Relaxed structures from a DFT study of interstitial H at the C core of the Lomer edge dislocation in SiC (F-43m)

They can include metastable forms and reference structures, such as a clean host or a free molecule. Learned potentials proposed many of the starting structures, and made any amorphous part.

The defect in the perfect supercell (C288HSi288, charge +1), relaxed in r2SCAN:
577
Lattice="16.0065 -15.0911 0 16.0065 15.0911 0 0 0 12.3218" pbc="T T T"
Si 16.005 -15.088 -0.001
C 10.672 -5.657 -0.001
Si 7.115 -5.032 -0.001
C 7.114 -3.143 -0.001
C 12.45 -3.141 -0.001
Si 3.553 -2.521 -0.001
Si 8.894 -2.521 0
Si 14.229 -2.512 -0.001
C 3.55 -0.632 -0.001
C 8.893 -0.629 0.002
C 14.228 -0.625 0
Si 5.323 -0.026 0
Si 10.675 -0.003 0.002
Si 16.008 0.003 -0.001
C 5.308 1.873 0.003
C 10.672 1.889 0.004
C 16.007 1.89 -0.001
C 21.342 1.89 -0.001
Si 7.074 2.375 0.042
Si 12.457 2.518 0.002
Si 17.787 2.518 -0.001
C 12.452 4.406 0.001
C 17.786 4.404 -0.001
C 23.121 4.404 -0.001
Si 14.235 5.035 0
Si 19.565 5.033 -0.001
Si 8.982 5.111 0.026
C 14.23 6.921 -0.001
C 19.564 6.919 -0.001
C 8.903 6.954 0
Si 16.011 7.549 -0.001
Si 21.343 7.546 -0.001
C 16.007 9.435 -0.001
C 21.343 9.433 -0.001
Si 17.786 10.061 -0.001
C 17.783 11.948 -0.001
Si 14.23 12.581 -0.001
Si 15.115 -12.572 1.539
C 15.118 -10.686 1.538
C 20.468 -10.695 1.524
Si 11.56 -10.058 1.539
Si 16.893 -10.056 1.537
C 11.561 -8.171 1.539
C 16.897 -8.171 1.537
C 22.245 -8.191 1.52
Si 8.004 -7.545 1.539
Si 13.338 -7.542 1.538
Si 18.671 -7.54 1.536
Si 24.017 -7.529 1.545
C 8.004 -5.657 1.54
C 13.339 -5.656 1.539
C 18.675 -5.656 1.537
C 24.01 -5.652 1.539
Si 9.783 -5.031 1.54
Si 15.117 -5.027 1.538
Si 20.452 -5.025 1.537
Si 25.792 -5.021 1.54
C 4.445 -3.144 1.54
C 9.782 -3.142 1.541
C 15.117 -3.14 1.539
C 20.453 -3.141 1.538
C 25.789 -3.138 1.539
Si 6.224 -2.522 1.541
Si 11.562 -2.515 1.54
Si 16.896 -2.511 1.538
Si 22.231 -2.509 1.539
Si 27.568 -2.509 1.539
C 0.888 -0.626 1.539
C 6.223 -0.631 1.541
C 11.56 -0.626 1.542
C 16.896 -0.625 1.539
C 22.232 -0.625 1.539
C 27.567 -0.624 1.539
Si 2.663 -0.002 1.542
Si 8.006 -0.023 1.549
Si 13.341 0.002 1.54
Si 18.675 0.004 1.539
Si 24.01 0.005 1.539
Si 29.345 0.004 1.539
C 2.663 1.887 1.54
C 13.339 1.89 1.541
C 18.674 1.889 1.539
C 24.01 1.89 1.539
C 29.346 1.89 1.539
Si 9.79 2.517 1.541
Si 15.121 2.519 1.54
Si 20.454 2.518 1.539
Si 25.788 2.519 1.539
C 9.789 4.41 1.548
C 15.119 4.405 1.54
C 20.453 4.404 1.539
C 25.789 4.405 1.539
Si 11.58 5.04 1.545
Si 16.899 5.034 1.54
Si 22.232 5.032 1.539
C 11.565 6.924 1.54
C 16.897 6.92 1.539
C 22.232 6.919 1.539
Si 18.676 7.547 1.539
Si 13.347 7.553 1.54
C 13.341 9.438 1.539
C 18.675 9.434 1.539
Si 15.12 10.065 1.539
Si 20.453 10.059 1.54
C 15.118 11.951 1.539
Si 16.895 12.577 1.54
C 8.004 1.879 1.556
Si 4.432 2.508 1.551
Si 6.222 5.026 1.567
Si 16.005 -15.089 3.08
C 16.006 -13.202 3.079
Si 17.78 -12.575 3.081
C 12.45 -10.686 3.079
C 17.791 -10.688 3.074
Si 14.227 -10.057 3.078
Si 19.565 -10.057 3.077
C 8.893 -8.172 3.079
C 14.229 -8.171 3.078
C 19.568 -8.174 3.072
Si 10.671 -7.544 3.079
Si 16.005 -7.541 3.077
Si 21.343 -7.547 3.075
C 10.672 -5.656 3.08
C 16.007 -5.656 3.078
C 21.346 -5.663 3.072
Si 7.115 -5.032 3.08
Si 12.45 -5.028 3.079
Si 17.784 -5.026 3.077
Si 23.122 -5.023 3.08
C 7.114 -3.143 3.081
C 12.45 -3.141 3.08
C 17.785 -3.141 3.078
C 23.121 -3.14 3.079
C 28.457 -3.14 3.079
Si 3.556 -2.516 3.08
Si 8.894 -2.52 3.082
Si 14.229 -2.512 3.079
Si 19.563 -2.511 3.078
Si 24.9 -2.509 3.079
C 3.556 -0.628 3.08
C 8.894 -0.63 3.086
C 14.228 -0.625 3.08
C 19.564 -0.626 3.079
C 24.899 -0.625 3.079
C 30.234 -0.625 3.079
Si 5.332 -0.005 3.084
Si 10.674 0.001 3.082
Si 16.008 0.003 3.08
Si 21.342 0.004 3.079
Si 26.678 0.005 3.079
C 5.334 1.885 3.082
C 10.668 1.892 3.081
C 16.006 1.89 3.08
C 21.342 1.889 3.079
C 26.678 1.89 3.079
Si 7.11 2.508 3.096
Si 12.453 2.518 3.082
Si 17.787 2.518 3.08
Si 23.121 2.518 3.079
Si 28.456 2.519 3.079
C 7.124 4.396 3.072
C 12.453 4.405 3.083
C 17.786 4.404 3.08
C 23.121 4.404 3.079
Si 8.902 5.041 3.09
Si 14.235 5.035 3.081
Si 19.565 5.033 3.08
Si 24.9 5.033 3.079
C 8.896 6.922 3.08
C 14.23 6.921 3.08
C 19.564 6.919 3.079
Si 16.01 7.549 3.08
Si 21.343 7.546 3.08
Si 10.677 7.555 3.082
C 10.672 9.437 3.079
C 16.008 9.435 3.08
C 21.343 9.434 3.08
Si 12.453 10.067 3.08
Si 17.786 10.062 3.08
C 17.785 11.95 3.079
Si 14.229 12.58 3.079
Si 15.115 -12.573 4.619
C 15.12 -10.686 4.617
C 20.456 -10.689 4.615
Si 11.56 -10.058 4.619
Si 16.896 -10.057 4.617
C 11.561 -8.171 4.619
C 16.898 -8.171 4.616
C 22.235 -8.174 4.613
Si 8.004 -7.544 4.62
Si 13.338 -7.542 4.619
Si 18.674 -7.541 4.615
Si 24.012 -7.537 4.621
C 8.004 -5.657 4.62
C 13.339 -5.655 4.619
C 18.676 -5.657 4.616
C 24.011 -5.655 4.619
Si 9.783 -5.03 4.62
Si 15.117 -5.027 4.618
Si 20.453 -5.028 4.615
Si 25.79 -5.023 4.62
C 4.446 -3.142 4.62
C 9.783 -3.142 4.622
C 15.117 -3.14 4.619
C 20.454 -3.143 4.616
C 25.789 -3.14 4.619
Si 6.224 -2.517 4.621
Si 11.561 -2.513 4.621
Si 16.896 -2.511 4.619
Si 22.232 -2.51 4.619
Si 27.568 -2.51 4.62
C 0.889 -0.626 4.62
C 6.225 -0.628 4.621
C 11.56 -0.624 4.622
C 16.896 -0.625 4.62
C 22.231 -0.625 4.619
C 27.567 -0.625 4.619
Si 2.665 0 4.621
Si 8.003 -0.003 4.625
Si 13.34 0.003 4.621
Si 18.675 0.004 4.619
Si 24.01 0.005 4.619
Si 29.345 0.004 4.62
C 2.667 1.888 4.62
C 8.004 1.887 4.626
C 13.338 1.89 4.622
C 18.674 1.889 4.62
C 24.01 1.89 4.619
C 29.345 1.89 4.619
Si 4.442 2.515 4.623
Si 9.783 2.518 4.625
Si 15.119 2.519 4.621
Si 20.454 2.518 4.62
Si 25.788 2.519 4.619
C 9.784 4.405 4.623
C 15.118 4.405 4.621
C 20.453 4.404 4.62
C 25.789 4.405 4.619
Si 6.223 5.035 4.62
Si 11.565 5.037 4.623
Si 16.899 5.034 4.62
Si 22.232 5.033 4.62
C 11.562 6.921 4.62
C 16.897 6.92 4.62
C 22.232 6.919 4.62
Si 18.676 7.548 4.62
Si 13.343 7.551 4.62
C 13.34 9.436 4.62
C 18.675 9.434 4.62
Si 15.119 10.065 4.62
Si 20.453 10.061 4.62
C 15.118 11.951 4.62
Si 16.896 12.578 4.62
Si 16.005 -15.089 6.16
C 16.006 -13.202 6.159
Si 17.781 -12.573 6.159
C 12.45 -10.686 6.159
C 17.786 -10.687 6.157
Si 14.227 -10.057 6.158
Si 19.56 -10.056 6.155
C 8.893 -8.172 6.16
C 14.229 -8.171 6.158
C 19.565 -8.171 6.155
Si 10.671 -7.543 6.16
Si 16.005 -7.541 6.157
Si 21.341 -7.539 6.154
C 10.672 -5.656 6.16
C 16.007 -5.656 6.158
C 21.343 -5.656 6.156
Si 7.115 -5.03 6.16
Si 12.45 -5.028 6.16
Si 17.784 -5.026 6.157
Si 23.121 -5.023 6.158
C 7.114 -3.142 6.161
C 12.45 -3.14 6.161
C 17.785 -3.141 6.158
C 23.121 -3.14 6.159
C 28.457 -3.14 6.16
Si 3.556 -2.515 6.16
Si 8.893 -2.515 6.162
Si 14.229 -2.512 6.16
Si 19.564 -2.511 6.157
Si 24.9 -2.509 6.159
C 3.557 -0.627 6.16
C 8.892 -0.626 6.163
C 14.228 -0.625 6.161
C 19.564 -0.626 6.158
C 24.899 -0.625 6.159
C 30.235 -0.625 6.16
Si 5.333 -0.001 6.161
Si 10.672 0.002 6.162
Si 16.008 0.003 6.16
Si 21.342 0.004 6.159
Si 26.678 0.005 6.16
C 5.335 1.888 6.161
C 10.669 1.891 6.164
C 16.006 1.89 6.161
C 21.342 1.89 6.16
C 26.678 1.89 6.16
Si 7.112 2.516 6.164
Si 12.451 2.519 6.162
Si 17.786 2.518 6.16
Si 23.121 2.519 6.16
Si 28.455 2.519 6.159
C 7.116 4.404 6.155
C 12.45 4.406 6.162
C 17.786 4.404 6.16
C 23.121 4.405 6.16
Si 8.894 5.037 6.162
Si 14.231 5.035 6.161
Si 19.565 5.033 6.16
Si 24.9 5.033 6.16
C 8.894 6.921 6.16
C 14.229 6.92 6.16
C 19.564 6.919 6.16
Si 16.009 7.549 6.16
Si 21.343 7.547 6.16
Si 10.674 7.553 6.16
C 10.672 9.437 6.16
C 16.007 9.435 6.16
C 21.343 9.434 6.16
Si 12.452 10.066 6.16
Si 17.786 10.063 6.16
C 17.785 11.95 6.16
Si 14.229 12.58 6.16
Si 15.115 -12.573 7.699
C 15.117 -10.686 7.698
C 20.452 -10.686 7.696
Si 11.56 -10.058 7.699
Si 16.891 -10.056 7.696
C 11.561 -8.171 7.699
C 16.896 -8.171 7.697
C 22.232 -8.169 7.695
Si 8.004 -7.544 7.7
Si 13.339 -7.542 7.699
Si 18.671 -7.539 7.694
Si 24.01 -7.536 7.696
C 8.004 -5.657 7.7
C 13.34 -5.656 7.699
C 18.675 -5.655 7.697
C 24.01 -5.653 7.699
Si 9.782 -5.03 7.7
Si 15.117 -5.027 7.699
Si 20.451 -5.022 7.694
Si 25.79 -5.023 7.699
C 4.446 -3.142 7.7
C 9.782 -3.141 7.701
C 15.118 -3.14 7.7
C 20.453 -3.139 7.697
C 25.789 -3.139 7.699
Si 6.224 -2.516 7.7
Si 11.561 -2.513 7.701
Si 16.896 -2.512 7.699
Si 22.231 -2.509 7.698
Si 27.568 -2.51 7.699
C 0.889 -0.626 7.7
C 6.224 -0.627 7.702
C 11.559 -0.624 7.702
C 16.896 -0.626 7.7
C 22.232 -0.624 7.699
C 27.567 -0.625 7.7
Si 2.665 0.001 7.699
Si 8.002 0 7.702
Si 13.34 0.003 7.701
Si 18.675 0.003 7.699
Si 24.01 0.005 7.699
Si 29.345 0.004 7.7
C 2.666 1.889 7.699
C 8.002 1.891 7.707
C 13.337 1.89 7.702
C 18.674 1.889 7.7
C 24.01 1.89 7.7
C 29.345 1.89 7.7
Si 4.44 2.517 7.697
Si 9.781 2.52 7.703
Si 15.119 2.519 7.701
Si 20.454 2.518 7.7
Si 25.788 2.519 7.7
C 9.781 4.407 7.705
C 15.118 4.405 7.701
C 20.453 4.404 7.7
C 25.789 4.405 7.7
Si 6.22 5.038 7.689
Si 11.563 5.037 7.701
Si 16.898 5.034 7.7
Si 22.232 5.033 7.7
C 11.561 6.921 7.701
C 16.897 6.92 7.7
C 22.232 6.919 7.7
Si 18.676 7.548 7.7
Si 13.342 7.551 7.7
C 13.34 9.436 7.7
C 18.675 9.435 7.7
Si 15.119 10.065 7.7
Si 20.453 10.061 7.7
C 15.118 11.951 7.7
Si 16.895 12.578 7.7
Si 16.005 -15.089 9.239
C 16.006 -13.202 9.24
Si 17.78 -12.573 9.237
C 12.45 -10.686 9.24
C 17.781 -10.687 9.237
Si 14.227 -10.057 9.239
Si 19.55 -10.053 9.227
C 8.893 -8.172 9.24
C 14.229 -8.171 9.239
C 19.562 -8.169 9.235
Si 10.672 -7.544 9.24
Si 16.005 -7.541 9.238
Si 21.334 -7.526 9.225
C 10.672 -5.656 9.24
C 16.007 -5.656 9.239
C 21.341 -5.649 9.235
Si 7.115 -5.031 9.24
Si 12.45 -5.028 9.24
Si 17.784 -5.025 9.238
Si 23.121 -5.019 9.236
C 7.114 -3.143 9.241
C 12.45 -3.14 9.241
C 17.786 -3.141 9.239
C 23.121 -3.138 9.239
C 28.457 -3.139 9.24
Si 3.556 -2.516 9.24
Si 8.893 -2.518 9.241
Si 14.229 -2.512 9.24
Si 19.564 -2.51 9.239
Si 24.9 -2.508 9.239
C 3.556 -0.627 9.241
C 8.892 -0.626 9.242
C 14.228 -0.625 9.241
C 19.564 -0.625 9.24
C 24.899 -0.624 9.24
C 30.234 -0.625 9.24
Si 5.331 -0.003 9.239
Si 10.673 0.001 9.243
Si 16.008 0.003 9.24
Si 21.343 0.005 9.24
Si 26.678 0.005 9.24
C 5.331 1.888 9.241
C 10.667 1.892 9.245
C 16.006 1.89 9.241
C 21.342 1.89 9.24
C 26.678 1.89 9.24
Si 7.102 2.514 9.236
Si 12.453 2.519 9.242
Si 17.787 2.518 9.24
Si 23.121 2.519 9.24
Si 28.456 2.519 9.24
C 7.11 4.409 9.241
C 12.45 4.406 9.241
C 17.786 4.404 9.24
C 23.121 4.405 9.24
Si 8.895 5.046 9.237
Si 14.233 5.035 9.241
Si 19.565 5.033 9.24
Si 24.9 5.033 9.24
C 8.893 6.925 9.24
C 14.23 6.921 9.24
C 19.564 6.919 9.24
Si 16.01 7.549 9.24
Si 21.343 7.547 9.24
Si 10.676 7.556 9.239
C 10.672 9.438 9.24
C 16.008 9.435 9.24
C 21.343 9.434 9.24
Si 12.453 10.067 9.24
Si 17.786 10.063 9.24
C 17.785 11.95 9.24
Si 14.229 12.58 9.24
Si 6.172 5.083 10.724
Si 15.115 -12.572 10.78
C 15.118 -10.686 10.78
C 20.442 -10.684 10.774
Si 11.56 -10.058 10.78
Si 16.892 -10.056 10.778
C 11.561 -8.171 10.78
C 16.896 -8.171 10.778
C 22.227 -8.15 10.77
Si 8.004 -7.545 10.78
Si 13.338 -7.542 10.78
Si 18.67 -7.539 10.776
Si 24.012 -7.526 10.771
C 8.004 -5.657 10.78
C 13.339 -5.656 10.78
C 18.675 -5.655 10.778
C 24.011 -5.649 10.779
Si 9.783 -5.031 10.78
Si 15.117 -5.027 10.779
Si 20.451 -5.023 10.778
Si 25.792 -5.019 10.778
C 4.446 -3.143 10.781
C 9.782 -3.142 10.781
C 15.118 -3.14 10.78
C 20.453 -3.14 10.78
C 25.789 -3.137 10.78
Si 6.224 -2.522 10.78
Si 11.562 -2.515 10.781
Si 16.896 -2.511 10.78
Si 22.232 -2.509 10.779
Si 27.569 -2.509 10.78
C 0.888 -0.626 10.78
C 6.223 -0.63 10.781
C 11.56 -0.625 10.782
C 16.896 -0.625 10.78
C 22.232 -0.625 10.78
C 27.567 -0.624 10.78
Si 2.663 0 10.779
Si 8.004 -0.017 10.781
Si 13.341 0.002 10.781
Si 18.675 0.004 10.78
Si 24.01 0.005 10.78
Si 29.345 0.004 10.78
C 2.666 1.889 10.78
C 7.994 1.887 10.795
C 13.339 1.89 10.782
C 18.675 1.889 10.78
C 24.01 1.89 10.78
C 29.346 1.89 10.78
Si 4.435 2.516 10.77
Si 9.795 2.513 10.789
Si 15.12 2.519 10.781
Si 20.454 2.518 10.78
Si 25.788 2.519 10.78
C 9.781 4.414 10.791
C 15.118 4.405 10.781
C 20.453 4.404 10.78
C 25.789 4.405 10.78
Si 11.575 5.039 10.78
Si 16.899 5.034 10.78
Si 22.232 5.033 10.78
C 11.564 6.924 10.78
C 16.897 6.92 10.78
C 22.232 6.919 10.78
Si 18.676 7.547 10.78
Si 13.346 7.553 10.78
C 13.341 9.437 10.78
C 18.675 9.434 10.78
Si 15.12 10.065 10.78
Si 20.453 10.06 10.78
C 15.118 11.951 10.78
Si 16.895 12.578 10.78
H 7.736 3.838 11.538
C 16.006 -13.201 12.32
Si 17.78 -12.573 12.32
C 12.45 -10.686 12.32
C 17.786 -10.687 12.32
Si 14.227 -10.057 12.32
Si 19.555 -10.053 12.316
C 8.893 -8.172 12.321
C 14.229 -8.171 12.32
C 19.564 -8.171 12.317
Si 10.671 -7.544 12.32
Si 16.005 -7.541 12.319
Si 21.336 -7.535 12.315
C 16.007 -5.656 12.319
C 21.343 -5.655 12.32
Si 12.45 -5.028 12.32
Si 17.784 -5.025 12.319
Si 23.121 -5.021 12.32
C 17.785 -3.141 12.32
C 23.121 -3.139 12.32
C 28.458 -3.137 12.32
Si 19.563 -2.51 12.32
Si 24.9 -2.508 12.32
C 19.564 -0.626 12.32
C 24.899 -0.624 12.32
C 30.235 -0.624 12.321
Si 21.342 0.004 12.32
Si 26.678 0.005 12.32
C 26.678 1.89 12.32
Si 23.121 2.519 12.321
Si 28.456 2.519 12.32
C 7.134 4.422 12.265
Si 24.9 5.033 12.32
Si 10.692 7.571 12.32
C 10.676 9.446 12.32
Si 12.456 10.072 12.321
